Relaxed surfaces of Co3InN (Pm-3m)

Miller indices refer to the conventional cell with roughly a = 3.8 Å. A slab's termination, or an adsorbate's site, needn't be the most stable one. Unless it was free, the lattice is the bulk crystal's, which may come from another functional.

A (100) slab (9 Co, 3 In and 3 N atoms, net moment 9.4 μB), relaxed in RPBE with the first 7 atoms held:
15
Lattice="3.8811 0 0 0 3.8811 0 0 0 24.0428" pbc="T T F"
In 0 0 5.66
Co 1.941 1.941 6.046
Co 1.941 0 7.866
Co 0 1.941 7.866
N 1.941 1.941 7.858
In 0 0 9.801
Co 1.941 1.941 9.801
Co 1.941 0 11.739
Co 0 1.941 11.739
N 1.941 1.941 11.749
In 0 0 13.694
Co 1.941 1.941 13.698
Co 1.941 0 15.553
Co 0 1.941 15.553
N 1.941 1.941 15.67

A (100) slab with H added as an adsorbate (36 Co, 1 H, 12 In and 12 N atoms, net moment 37.6 μB), relaxed in RPBE with the first 32 atoms held:
61
Lattice="7.7623 0 0 0 7.7623 0 0 0 24.0428" pbc="T T F"
N 1.941 1.941 5.877
N 5.822 1.941 5.877
N 1.941 5.822 5.877
N 5.822 5.822 5.877
Co 1.941 0 5.992
Co 5.822 0 5.992
Co 0 1.941 5.992
Co 3.881 1.941 5.992
Co 1.941 3.881 5.992
Co 5.822 3.881 5.992
Co 0 5.822 5.992
Co 3.881 5.822 5.992
In 0 0 7.85
In 3.881 0 7.85
Co 1.941 1.941 7.849
Co 5.822 1.941 7.849
In 0 3.881 7.85
In 3.881 3.881 7.85
Co 1.941 5.822 7.849
Co 5.822 5.822 7.849
Co 1.941 0 9.801
Co 5.822 0 9.801
Co 0 1.941 9.801
N 1.941 1.941 9.801
Co 3.881 1.941 9.801
N 5.822 1.941 9.801
Co 1.941 3.881 9.801
Co 5.822 3.881 9.801
Co 0 5.822 9.801
N 1.941 5.822 9.801
Co 3.881 5.822 9.801
N 5.822 5.822 9.801
Co 1.941 1.94 11.736
Co 5.822 1.941 11.733
Co 1.941 5.821 11.738
Co 5.822 5.821 11.736
In 0.002 3.881 11.757
In 3.88 3.882 11.758
In 0.001 7.761 11.756
In 3.881 7.76 11.757
Co 5.823 0.001 13.678
N 1.941 1.939 13.68
Co 3.884 1.94 13.676
N 5.822 1.94 13.683
Co 7.761 1.94 13.678
Co 1.94 3.883 13.695
Co 5.823 3.878 13.676
Co 0.004 5.822 13.688
N 1.942 5.82 13.669
Co 3.879 5.823 13.695
N 5.823 5.821 13.68
Co 1.94 7.758 13.688
Co 1.945 1.934 15.485
Co 5.819 1.944 15.505
Co 5.828 5.817 15.485
Co 1.934 5.828 15.558
In 0.017 3.892 15.903
In 3.864 3.898 15.902
In 3.87 7.746 15.903
In 0.01 7.752 15.904
H 1.957 5.805 17.101

A (100) slab with H added as an adsorbate (36 Co, 1 H, 12 In and 12 N atoms, net moment 37 μB), relaxed in RPBE with the first 28 atoms held:
61
Lattice="7.7623 0 0 0 7.7623 0 0 0 24.0428" pbc="T T F"
In 0 0 5.66
In 3.881 0 5.66
In 0 3.881 5.66
In 3.881 3.881 5.66
Co 1.941 1.941 6.046
Co 5.822 1.941 6.046
Co 1.941 5.822 6.046
Co 5.822 5.822 6.046
Co 1.941 0 7.866
Co 5.822 0 7.866
Co 0 1.941 7.866
N 1.941 1.941 7.858
Co 3.881 1.941 7.866
N 5.822 1.941 7.858
Co 1.941 3.881 7.866
Co 5.822 3.881 7.866
Co 0 5.822 7.866
N 1.941 5.822 7.858
Co 3.881 5.822 7.866
N 5.822 5.822 7.858
In 0 0 9.801
In 3.881 0 9.801
Co 1.941 1.941 9.801
Co 5.822 1.941 9.801
In 0 3.881 9.801
In 3.881 3.881 9.801
Co 1.941 5.822 9.801
Co 5.822 5.822 9.801
Co 0 1.926 11.73
N 1.943 1.938 11.747
N 5.82 1.938 11.747
Co 1.955 3.881 11.73
Co 5.807 3.881 11.73
Co 0 5.836 11.73
N 1.943 5.824 11.747
N 5.82 5.824 11.747
Co 1.941 0 11.751
Co 5.822 0 11.751
Co 3.881 1.941 11.751
Co 3.881 5.822 11.751
In 0 3.881 13.598
In 0 0 13.715
In 3.881 0 13.705
Co 1.941 1.941 13.703
Co 5.822 1.941 13.703
In 3.881 3.881 13.715
Co 1.941 5.822 13.703
Co 5.822 5.822 13.703
Co 1.923 0 15.554
Co 5.839 0 15.554
Co 0 2.024 15.583
Co 3.881 1.958 15.554
Co 1.858 3.881 15.583
Co 5.905 3.881 15.583
Co 0 5.739 15.583
Co 3.881 5.804 15.554
N 1.948 1.933 15.673
N 5.814 1.933 15.673
N 1.948 5.829 15.673
N 5.814 5.829 15.673
H 0 3.881 16.045

A (100) slab with S added as an adsorbate (36 Co, 12 In, 12 N and 1 S atoms, net moment 38.1 μB), relaxed in RPBE with the first 32 atoms held:
61
Lattice="7.7623 0 0 0 7.7623 0 0 0 24.0428" pbc="T T F"
N 1.941 1.941 5.877
N 5.822 1.941 5.877
N 1.941 5.822 5.877
N 5.822 5.822 5.877
Co 1.941 0 5.992
Co 5.822 0 5.992
Co 0 1.941 5.992
Co 3.881 1.941 5.992
Co 1.941 3.881 5.992
Co 5.822 3.881 5.992
Co 0 5.822 5.992
Co 3.881 5.822 5.992
In 0 0 7.85
In 3.881 0 7.85
Co 1.941 1.941 7.849
Co 5.822 1.941 7.849
In 0 3.881 7.85
In 3.881 3.881 7.85
Co 1.941 5.822 7.849
Co 5.822 5.822 7.849
Co 1.941 0 9.801
Co 5.822 0 9.801
Co 0 1.941 9.801
N 1.941 1.941 9.801
Co 3.881 1.941 9.801
N 5.822 1.941 9.801
Co 1.941 3.881 9.801
Co 5.822 3.881 9.801
Co 0 5.822 9.801
N 1.941 5.822 9.801
Co 3.881 5.822 9.801
N 5.822 5.822 9.801
In 0 0.008 11.749
Co 1.948 1.941 11.749
Co 5.814 1.941 11.749
In 0 3.873 11.749
Co 1.939 5.822 11.724
Co 5.823 5.822 11.724
In 3.881 0.021 11.761
In 3.881 3.86 11.761
Co 0 5.822 13.632
N 1.955 5.822 13.648
Co 3.881 5.822 13.607
N 5.808 5.822 13.648
Co 1.939 0.011 13.701
Co 5.823 0.011 13.701
Co 0 1.941 13.659
N 1.936 1.941 13.718
N 5.826 1.941 13.718
Co 1.939 3.87 13.701
Co 5.823 3.87 13.701
Co 3.881 1.941 13.798
Co 2.057 5.822 15.451
Co 5.705 5.822 15.451
Co 1.74 1.941 15.574
Co 6.022 1.941 15.574
In 3.881 0.032 15.91
In 3.881 3.85 15.91
In 0 4.167 15.859
In 0 7.477 15.859
S 0 1.941 17.204
